Relaxed point defects in Pt3Sn5Pb4O24 (P2)

Each is one defect in a periodic cell, named by the atoms that it adds and removes. Nearby atoms may have rearranged, and its site needn't be the most stable one. Unless it was free, the lattice is the bulk crystal's, which may come from another functional.

Pb in place of one O atom (O47Pb9Pt6Sn10, charge +3, atomic moments summing to 0.9 μB), loosely relaxed in r2SCAN+rVV10:
72
Lattice="0.006 0 9.523 9.5248 0 -0.0008 0 9.7748 0" pbc="T T T"
Pb 4.757 6.515 0.076
Pb 9.474 6.502 0.063
O 8.671 1.622 0.723
O 8.526 4.744 0.826
O 8.53 8.266 0.808
O 3.844 4.794 0.937
O 3.831 8.261 0.896
O 1.591 3.357 1.298
O 1.465 9.673 1.288
O 6.141 3.328 1.47
O 6.15 9.704 1.465
O 1.49 6.478 1.593
O 6.264 6.469 1.592
Pb 3.851 1.668 2.002
Pb 7.147 1.622 2.328
Pt 7.196 4.848 2.335
Pb 0.824 1.644 2.407
Pt 2.408 4.853 2.368
Sn 7.213 8.136 2.408
Sn 2.396 8.163 2.39
O 8.222 6.439 3.027
O 8.328 0.004 3.188
O 8.243 3.278 3.156
O 3.279 6.47 3.221
O 3.297 3.295 3.313
O 3.335 9.764 3.288
O 5.508 1.641 3.74
O 1.028 4.731 3.835
O 5.823 4.805 3.832
O 5.786 8.244 3.859
O 1.066 8.293 3.989
O 1.18 1.604 4.554
Pb 0.106 6.494 4.678
Pb 4.787 6.503 4.735
Sn 4.758 3.33 4.804
Sn 4.741 9.738 4.809
Sn 9.489 3.298 4.931
Pt 9.523 9.766 4.853
O 8.436 8.194 5.384
O 8.43 1.585 5.452
O 8.426 4.878 5.522
O 3.737 8.193 5.635
O 3.979 1.648 5.705
O 3.734 4.851 5.663
O 6.117 3.371 6.347
O 6.261 6.494 6.267
O 6.125 9.685 6.314
O 1.463 6.462 6.355
O 1.2 9.625 6.408
O 1.288 3.437 6.492
Pb 2.321 1.609 6.987
Pb 7.128 1.621 7.126
Pt 7.191 4.925 7.064
Sn 7.248 8.11 7.062
Pt 2.416 4.919 7.183
Sn 2.377 8.108 7.168
O 8.235 6.47 7.787
O 8.176 3.36 7.86
O 3.398 6.495 7.944
O 3.34 3.321 8.028
O 3.371 9.715 8.017
O 8.148 9.717 8.008
O 5.933 4.971 8.602
O 5.888 8.069 8.6
O 0.976 1.568 8.653
O 1.112 4.931 8.663
O 0.958 8.175 8.661
O 5.638 1.64 8.787
Sn 0.095 3.316 9.291
Sn 4.898 3.449 9.285
Sn 4.904 9.613 9.31
Pt 0.021 9.74 9.424

Pt in place of one O atom (O47Pb8Pt7Sn10, charge +2), loosely relaxed in r2SCAN+rVV10:
72
Lattice="0.006 0 9.523 9.5248 0 -0.0008 0 9.7748 0" pbc="T T T"
Pb 9.51 6.509 0.028
O 9.006 1.583 1.038
O 3.926 4.868 1.004
O 3.942 8.195 1.018
O 8.582 8.283 0.963
O 8.702 4.826 1.073
O 1.529 9.51 1.148
O 1.577 3.389 1.261
O 6.551 3.356 1.307
O 6.416 6.501 1.355
O 6.045 0.253 1.469
O 1.562 6.444 1.525
Pt 4.504 1.718 2.001
Pb 1.941 1.505 2.18
Pt 2.443 4.833 2.332
Pt 7.17 4.922 2.37
Sn 2.435 8.088 2.422
Sn 7.089 8.167 2.381
Pb 7.472 1.71 2.498
O 3.42 3.178 3.131
O 3.175 6.416 3.356
O 7.855 6.529 3.371
O 7.977 3.478 3.488
O 3.129 9.688 3.456
O 7.948 9.686 3.487
O 0.582 1.62 3.739
O 0.949 4.748 3.709
O 5.624 4.825 3.676
O 0.769 8.243 3.684
O 5.532 8.235 3.677
O 5.648 1.644 3.853
Pb 0.038 6.481 4.67
Sn 0.009 3.304 4.846
Sn 4.799 3.299 4.809
Pb 4.799 6.497 4.76
Sn 4.698 9.742 4.807
Pt 9.514 9.75 4.761
O 8.793 1.589 5.746
O 3.986 1.653 5.727
O 3.885 4.818 5.792
O 8.701 4.864 5.843
O 3.893 8.158 5.81
O 8.797 8.213 5.795
O 1.536 9.718 6.013
O 1.613 3.353 6.097
O 6.391 3.363 6.086
O 6.288 9.667 6.11
O 1.6 6.442 6.15
O 6.423 6.494 6.157
Pb 2.358 1.63 7.121
Pb 7.12 1.618 7.098
Pt 2.385 4.884 7.141
Pt 7.166 4.895 7.129
Sn 2.28 8.115 7.094
Sn 7.225 8.142 7.129
O 7.948 3.339 8.138
O 3.068 6.499 8.143
O 7.895 6.465 8.12
O 3.144 9.67 8.135
O 3.182 3.341 8.175
O 7.922 9.761 8.241
O 5.629 4.826 8.416
O 0.861 4.85 8.436
O 0.643 8.209 8.395
O 0.747 1.586 8.524
O 5.436 1.627 8.486
O 5.669 8.216 8.498
Sn 9.518 3.303 9.438
Sn 4.703 9.734 9.405
Sn 4.806 3.306 9.495
Pb 4.786 6.514 9.455
Pt 9.492 9.744 9.458

Pt in place of one O atom (O47Pb8Pt7Sn10, charge +4), loosely relaxed in r2SCAN+rVV10:
72
Lattice="0.006 0 9.523 9.5248 0 -0.0008 0 9.7748 0" pbc="T T T"
Pb 9.443 6.488 0.085
O 8.981 1.619 1.024
O 8.556 4.747 1.024
O 3.928 4.853 0.984
O 3.973 8.219 0.992
O 8.578 8.286 0.992
O 1.607 3.446 1.201
O 1.554 9.591 1.158
O 6.314 6.456 1.393
O 6.057 0.281 1.495
O 6.141 3.115 1.49
O 1.574 6.453 1.503
Pt 4.644 1.739 2.135
Pb 1.861 1.624 2.152
Pt 2.46 4.857 2.32
Sn 2.467 8.132 2.342
Pt 7.052 4.856 2.388
Sn 7.055 8.108 2.368
Pb 7.587 1.616 2.605
O 3.452 0.257 3.095
O 3.409 3.143 3.134
O 7.959 6.43 3.198
O 3.193 6.462 3.318
O 7.96 3.453 3.468
O 7.981 9.564 3.514
O 0.97 4.73 3.702
O 5.585 4.833 3.741
O 5.545 8.224 3.703
O 0.938 8.288 3.727
O 0.546 1.62 3.751
O 5.8 1.64 3.999
Pb 0.087 6.473 4.626
Pb 4.736 6.512 4.815
Pt 0.016 9.732 4.774
Sn 4.798 9.77 4.838
Sn 4.797 3.296 4.858
Sn 9.504 3.315 4.87
O 3.966 1.642 5.721
O 8.762 1.567 5.725
O 3.808 8.235 5.718
O 3.854 4.815 5.816
O 8.677 4.888 5.816
O 8.851 8.175 5.771
O 1.548 9.734 6.01
O 1.563 3.355 6.132
O 6.378 3.358 6.125
O 1.622 6.45 6.134
O 6.437 6.499 6.132
O 6.315 9.651 6.176
Pb 2.341 1.617 7.111
Pb 7.143 1.614 7.125
Pt 2.35 4.898 7.144
Pt 7.161 4.897 7.119
Sn 2.256 8.128 7.113
Sn 7.28 8.117 7.125
O 3.088 6.509 8.107
O 7.907 6.454 8.116
O 3.163 9.676 8.148
O 3.104 3.336 8.179
O 7.904 3.343 8.156
O 7.928 9.744 8.269
O 5.644 4.829 8.416
O 0.83 4.885 8.442
O 0.649 8.199 8.448
O 0.735 1.579 8.527
O 5.409 1.641 8.517
O 5.707 8.182 8.485
Sn 4.726 3.333 9.386
Sn 9.509 3.314 9.39
Pb 4.776 6.509 9.427
Sn 4.772 9.706 9.366
Pt 9.489 9.749 9.475

Pt in place of one O atom (O47Pb8Pt7Sn10, charge +1, atomic moments summing to 0.9 μB), loosely relaxed in r2SCAN+rVV10:
72
Lattice="0.006 0 9.523 9.5248 0 -0.0008 0 9.7748 0" pbc="T T T"
Sn 4.769 3.288 0.019
Pb 0.009 6.508 0.01
O 9.01 1.584 1.046
O 8.678 4.831 1.035
O 3.909 4.876 1.046
O 3.942 8.159 1.028
O 8.654 8.247 0.955
O 1.509 9.518 1.17
O 6.53 3.347 1.301
O 1.52 3.471 1.269
O 6.304 0.037 1.39
O 6.43 6.485 1.362
O 1.565 6.477 1.511
Pt 4.36 1.623 1.922
Pb 1.856 1.579 2.138
Pb 7.383 1.662 2.445
Pt 2.41 4.875 2.376
Pt 7.18 4.901 2.36
Sn 2.43 8.118 2.42
Sn 7.135 8.159 2.36
O 3.274 3.272 3.265
O 7.9 6.515 3.339
O 8.002 3.426 3.436
O 3.149 6.445 3.391
O 3.204 9.713 3.406
O 7.994 9.69 3.49
O 0.908 4.782 3.725
O 5.643 4.819 3.678
O 5.588 8.219 3.696
O 0.807 8.261 3.728
O 0.637 1.628 3.802
O 5.594 1.644 3.788
Pb 0.031 6.505 4.699
Pb 4.811 6.499 4.748
Sn 4.751 3.299 4.774
Sn 9.511 3.305 4.845
Sn 4.715 9.74 4.786
Pt 9.52 9.765 4.781
O 4.007 1.643 5.74
O 8.774 1.597 5.758
O 3.898 4.834 5.809
O 8.661 4.866 5.825
O 3.897 8.164 5.793
O 8.775 8.221 5.795
O 1.541 9.725 6.04
O 1.592 3.357 6.111
O 6.353 3.364 6.07
O 6.289 9.662 6.097
O 1.596 6.456 6.17
O 6.412 6.497 6.163
Pb 2.378 1.628 7.128
Pb 7.093 1.619 7.091
Pt 2.387 4.889 7.142
Pt 7.142 4.892 7.125
Sn 2.318 8.126 7.104
Sn 7.211 8.141 7.142
O 7.946 3.336 8.113
O 3.088 6.496 8.139
O 7.903 6.46 8.11
O 3.185 9.673 8.141
O 3.184 3.349 8.174
O 7.949 9.757 8.212
O 0.852 4.85 8.419
O 5.62 4.806 8.446
O 0.677 8.215 8.387
O 0.764 1.597 8.536
O 5.475 1.631 8.501
O 5.646 8.216 8.489
Sn 9.495 3.305 9.423
Pb 4.792 6.502 9.477
Sn 4.728 9.74 9.467
Pt 9.505 9.74 9.454

Pt in place of one O atom (O47Pb8Pt7Sn10, charge +3, atomic moments summing to 1 μB), loosely relaxed in r2SCAN+rVV10:
72
Lattice="0.006 0 9.523 9.5248 0 -0.0008 0 9.7748 0" pbc="T T T"
Pb 9.472 6.489 0.06
O 8.488 4.767 0.946
O 8.589 8.254 0.936
O 8.892 1.619 0.96
O 3.869 4.838 0.973
O 3.921 8.207 0.977
O 1.485 9.604 1.233
O 1.485 3.508 1.291
O 6.258 6.449 1.446
O 6.275 0.058 1.456
O 6.112 3.092 1.492
O 1.533 6.488 1.528
Pt 4.579 1.64 2.097
Pb 1.941 1.667 2.125
Sn 7.087 8.107 2.346
Pt 7.058 4.849 2.371
Pt 2.42 4.898 2.358
Sn 2.44 8.148 2.36
Pb 7.537 1.581 2.561
O 3.454 0.141 3.137
O 7.998 6.418 3.151
O 3.264 3.294 3.269
O 3.233 6.484 3.295
O 8.037 3.423 3.369
O 8.072 9.564 3.466
O 0.973 4.793 3.748
O 0.663 1.611 3.768
O 5.638 4.823 3.775
O 5.634 8.214 3.768
O 0.975 8.27 3.804
O 5.752 1.641 3.917
Pb 0.043 6.493 4.675
Sn 0.007 3.302 4.817
Sn 4.745 3.305 4.821
Pb 4.756 6.517 4.795
Pt 0.035 9.743 4.769
Sn 4.785 9.754 4.825
O 3.944 1.637 5.676
O 8.719 1.584 5.655
O 8.619 4.856 5.747
O 3.799 8.226 5.711
O 8.781 8.204 5.742
O 3.84 4.839 5.806
O 6.295 3.353 6.146
O 1.516 9.739 6.078
O 1.523 3.356 6.172
O 1.57 6.467 6.193
O 6.405 6.502 6.154
O 6.28 9.666 6.183
Pb 2.36 1.618 7.12
Pb 7.138 1.621 7.103
Pt 2.351 4.902 7.149
Pt 7.15 4.896 7.101
Sn 2.297 8.143 7.132
Sn 7.244 8.126 7.135
O 7.948 3.341 8.087
O 3.118 6.502 8.096
O 7.961 6.456 8.054
O 3.223 9.695 8.145
O 3.151 3.339 8.153
O 7.984 9.748 8.201
O 5.464 1.645 8.545
O 5.682 4.84 8.466
O 0.853 4.871 8.463
O 0.724 8.203 8.48
O 5.7 8.194 8.51
O 0.806 1.593 8.592
Sn 4.743 3.333 9.403
Sn 9.487 3.311 9.401
Sn 4.797 9.728 9.442
Pb 4.76 6.513 9.461
Pt 9.5 9.75 9.471

Sn in place of one O atom (O47Pb8Pt6Sn11, charge +2), loosely relaxed in r2SCAN+rVV10:
72
Lattice="0.006 0 9.523 9.5248 0 -0.0008 0 9.7748 0" pbc="T T T"
Pb 4.687 6.494 0.094
O 3.79 8.267 0.947
O 4.254 1.633 0.959
O 8.696 1.574 0.976
O 8.655 4.828 0.998
O 8.719 8.226 1.004
O 3.818 4.756 1.07
O 6.33 3.41 1.301
O 6.252 9.571 1.306
O 1.375 0.058 1.394
O 1.537 6.447 1.442
O 1.343 3.217 1.55
O 6.346 6.441 1.507
Pb 6.766 1.602 2.228
Sn 2.299 8.139 2.34
Pt 2.317 4.877 2.44
Pt 7.217 4.854 2.373
Sn 7.219 8.117 2.407
Sn 0.396 1.519 2.611
Pb 3.116 1.657 2.693
O 8.046 0.093 3.281
O 8.183 3.163 3.253
O 8.021 6.444 3.292
O 3.157 6.47 3.285
O 3.326 9.429 3.519
O 3.22 3.572 3.649
O 0.72 8.267 3.661
O 5.328 1.645 3.757
O 5.744 4.786 3.759
O 0.834 4.872 3.794
O 5.781 8.225 3.847
Pt 0.019 0.062 4.694
Pb 4.796 6.495 4.709
Pb 0.007 6.606 4.806
Sn 4.805 3.353 4.933
Sn 9.417 3.465 4.94
Sn 4.777 9.698 4.913
O 8.915 1.686 5.719
O 3.969 1.648 5.76
O 8.651 4.968 5.938
O 3.996 8.126 5.916
O 8.736 8.229 5.872
O 4.001 4.903 5.968
O 1.561 9.706 5.983
O 6.478 3.347 6.079
O 1.576 3.392 6.102
O 6.432 6.469 6.131
O 6.363 9.743 6.141
O 1.66 6.487 6.172
Pb 2.284 1.627 7.102
Sn 2.362 8.145 7.145
Sn 7.146 8.111 7.135
Pb 7.274 1.628 7.157
Pt 2.396 4.91 7.165
Pt 7.122 4.918 7.186
O 3.188 9.745 8.132
O 3.104 3.326 8.204
O 7.938 3.383 8.208
O 3.051 6.489 8.212
O 7.837 6.48 8.186
O 7.964 9.683 8.221
O 0.862 4.846 8.427
O 0.638 1.6 8.494
O 5.586 1.645 8.465
O 5.572 4.876 8.453
O 5.583 8.129 8.464
O 0.797 8.255 8.499
Sn 4.766 3.301 9.403
Sn 4.788 9.735 9.378
Sn 0.033 3.322 9.456
Pb 9.522 6.51 9.496
Pt 9.482 9.749 9.481

Sn in place of one O atom (O47Pb8Pt6Sn11, charge +4), loosely relaxed in r2SCAN+rVV10:
72
Lattice="0.006 0 9.523 9.5248 0 -0.0008 0 9.7748 0" pbc="T T T"
Pb 9.494 6.495 0.084
O 3.978 4.795 1.033
O 4 8.265 1.032
O 8.659 8.275 1.033
O 9.028 1.617 1.054
O 8.614 4.77 1.068
O 1.579 9.598 1.138
O 1.622 3.44 1.21
O 6.356 6.462 1.382
O 6.179 0.144 1.488
O 6.224 3.187 1.49
O 1.654 6.466 1.465
Sn 4.565 1.683 2.128
Pb 1.738 1.615 2.191
Pt 2.459 4.853 2.354
Pt 7.081 4.865 2.392
Sn 2.467 8.145 2.399
Sn 7.074 8.136 2.367
Pb 7.598 1.62 2.599
O 3.338 0.154 3.231
O 3.312 3.175 3.247
O 7.91 6.464 3.278
O 3.183 6.457 3.355
O 7.952 3.45 3.508
O 7.956 9.598 3.591
O 0.939 4.751 3.684
O 5.57 4.81 3.718
O 5.533 8.246 3.71
O 0.872 8.289 3.715
O 0.456 1.627 3.761
O 5.625 1.646 3.829
Pb 0.068 6.488 4.649
Pb 4.794 6.512 4.793
Pt 0.023 9.746 4.809
Sn 0.017 3.328 4.891
Sn 4.737 3.323 4.89
Sn 4.738 9.736 4.886
O 4.031 1.639 5.794
O 8.838 1.586 5.811
O 3.855 8.175 5.799
O 8.915 8.201 5.842
O 3.905 4.866 5.88
O 8.741 4.876 5.866
O 1.61 9.741 5.993
O 1.656 3.354 6.096
O 6.382 3.355 6.101
O 1.629 6.442 6.147
O 6.544 6.504 6.052
O 6.327 9.669 6.159
Pb 7.173 1.623 7.12
Pt 7.186 4.917 7.102
Sn 2.262 8.124 7.124
Sn 7.295 8.115 7.121
Pb 2.361 1.621 7.157
Pt 2.375 4.901 7.167
O 7.96 6.454 8.094
O 3.167 3.344 8.204
O 7.833 3.364 8.224
O 3.025 6.51 8.19
O 3.201 9.672 8.162
O 5.631 4.949 8.34
O 7.892 9.737 8.309
O 0.823 4.862 8.425
O 5.694 8.092 8.431
O 0.636 8.221 8.425
O 0.692 1.594 8.494
O 5.466 1.637 8.55
Sn 4.879 3.409 9.307
Sn 4.871 9.647 9.306
Sn 9.494 3.324 9.401
Pb 4.711 6.517 9.52
Pt 9.496 9.75 9.479

Sn in place of one O atom (O47Pb8Pt6Sn11, charge +3, atomic moments summing to 0.9 μB), loosely relaxed in r2SCAN+rVV10:
72
Lattice="0.006 0 9.523 9.5248 0 -0.0008 0 9.7748 0" pbc="T T T"
Pb 4.682 6.492 0.102
O 4.246 1.63 0.944
O 8.681 1.589 0.959
O 8.687 4.818 1.026
O 8.76 8.233 1.032
O 3.784 8.275 0.951
O 3.819 4.745 1.082
O 6.335 3.411 1.29
O 6.26 9.57 1.296
O 1.393 0.102 1.426
O 1.551 6.433 1.449
O 6.358 6.438 1.502
O 1.373 3.18 1.582
Pb 6.752 1.601 2.208
Sn 2.294 8.136 2.337
Pt 7.219 4.848 2.376
Pt 2.312 4.859 2.449
Sn 7.226 8.116 2.406
Sn 0.332 1.534 2.612
Pb 3.13 1.647 2.659
O 8.056 0.103 3.28
O 8.175 3.15 3.263
O 8.002 6.441 3.31
O 3.142 6.468 3.297
O 3.286 9.484 3.519
O 3.166 3.518 3.646
O 5.311 1.644 3.733
O 5.713 4.771 3.735
O 0.721 8.267 3.663
O 0.815 4.855 3.789
O 5.757 8.24 3.824
Pt 0.03 0.049 4.714
Pb 4.806 6.495 4.701
Pb 0.014 6.599 4.799
Sn 4.815 3.341 4.937
Sn 4.784 9.706 4.919
Sn 9.407 3.463 4.966
O 8.933 1.672 5.744
O 3.974 1.647 5.757
O 3.984 4.893 5.933
O 3.983 8.128 5.886
O 8.753 8.254 5.857
O 8.668 4.981 5.962
O 1.571 9.699 5.983
O 6.501 3.346 6.068
O 1.583 3.392 6.099
O 6.451 6.476 6.114
O 6.374 9.752 6.144
O 1.66 6.488 6.172
Pb 2.284 1.628 7.102
Sn 7.15 8.117 7.132
Pb 7.282 1.629 7.178
Pt 2.396 4.909 7.161
Pt 7.123 4.924 7.182
Sn 2.368 8.141 7.151
O 3.189 9.748 8.125
O 3.099 3.327 8.206
O 7.928 3.394 8.216
O 3.05 6.486 8.213
O 7.843 6.487 8.182
O 7.973 9.673 8.24
O 0.869 4.844 8.435
O 5.561 4.886 8.434
O 0.626 1.607 8.484
O 5.581 1.647 8.467
O 5.576 8.121 8.451
O 0.812 8.263 8.521
Sn 4.767 3.312 9.392
Sn 4.79 9.726 9.364
Sn 0.033 3.32 9.454
Pb 9.528 6.511 9.5
Pt 9.495 9.765 9.492

Sn in place of one O atom (O47Pb8Pt6Sn11, charge +1, atomic moments summing to 0.9 μB), loosely relaxed in r2SCAN+rVV10:
72
Lattice="0.006 0 9.523 9.5248 0 -0.0008 0 9.7748 0" pbc="T T T"
Pb 4.688 6.504 0.098
O 4.282 1.64 0.949
O 3.772 8.288 0.936
O 8.706 1.582 0.987
O 8.65 4.837 1.003
O 8.736 8.23 1.022
O 3.831 4.758 1.058
O 6.319 3.432 1.274
O 6.256 9.578 1.304
O 1.362 0.084 1.42
O 1.552 6.457 1.421
O 1.357 3.249 1.52
O 6.331 6.488 1.495
Pb 6.764 1.622 2.225
Sn 2.29 8.147 2.343
Pt 2.33 4.888 2.426
Pt 7.19 4.869 2.365
Sn 7.226 8.133 2.417
Sn 0.383 1.584 2.651
Pb 3.109 1.632 2.678
O 8.105 3.214 3.237
O 8.045 0.09 3.298
O 7.994 6.446 3.3
O 3.165 6.48 3.275
O 3.333 9.383 3.546
O 3.217 3.579 3.64
O 5.714 4.792 3.743
O 0.71 8.234 3.661
O 5.319 1.637 3.76
O 0.843 4.902 3.768
O 5.794 8.226 3.865
Pt 0.022 0.026 4.707
Pb 4.79 6.499 4.707
Pb 9.519 6.577 4.815
Sn 4.791 3.351 4.924
Sn 9.469 3.427 4.885
Sn 4.776 9.696 4.921
O 8.941 1.658 5.741
O 3.971 1.644 5.77
O 8.669 4.91 5.925
O 4.015 8.12 5.944
O 8.743 8.173 5.911
O 4.002 4.903 5.971
O 1.574 9.682 5.993
O 6.47 3.332 6.067
O 1.598 3.4 6.106
O 6.442 6.452 6.116
O 6.369 9.734 6.139
O 1.668 6.486 6.18
Pb 2.269 1.623 7.096
Sn 7.139 8.097 7.135
Pb 7.298 1.617 7.151
Pt 2.401 4.909 7.173
Pt 7.128 4.898 7.168
Sn 2.371 8.142 7.162
O 3.189 9.755 8.137
O 3.101 3.321 8.211
O 7.93 3.377 8.216
O 3.048 6.489 8.228
O 7.829 6.463 8.187
O 7.958 9.664 8.236
O 5.595 1.648 8.446
O 0.853 4.844 8.421
O 5.569 4.885 8.427
O 0.621 1.605 8.489
O 5.572 8.137 8.45
O 0.805 8.262 8.517
Sn 4.773 3.309 9.387
Sn 4.795 9.745 9.375
Sn 0.026 3.324 9.465
Pb 9.521 6.513 9.494
Pt 9.485 9.764 9.503
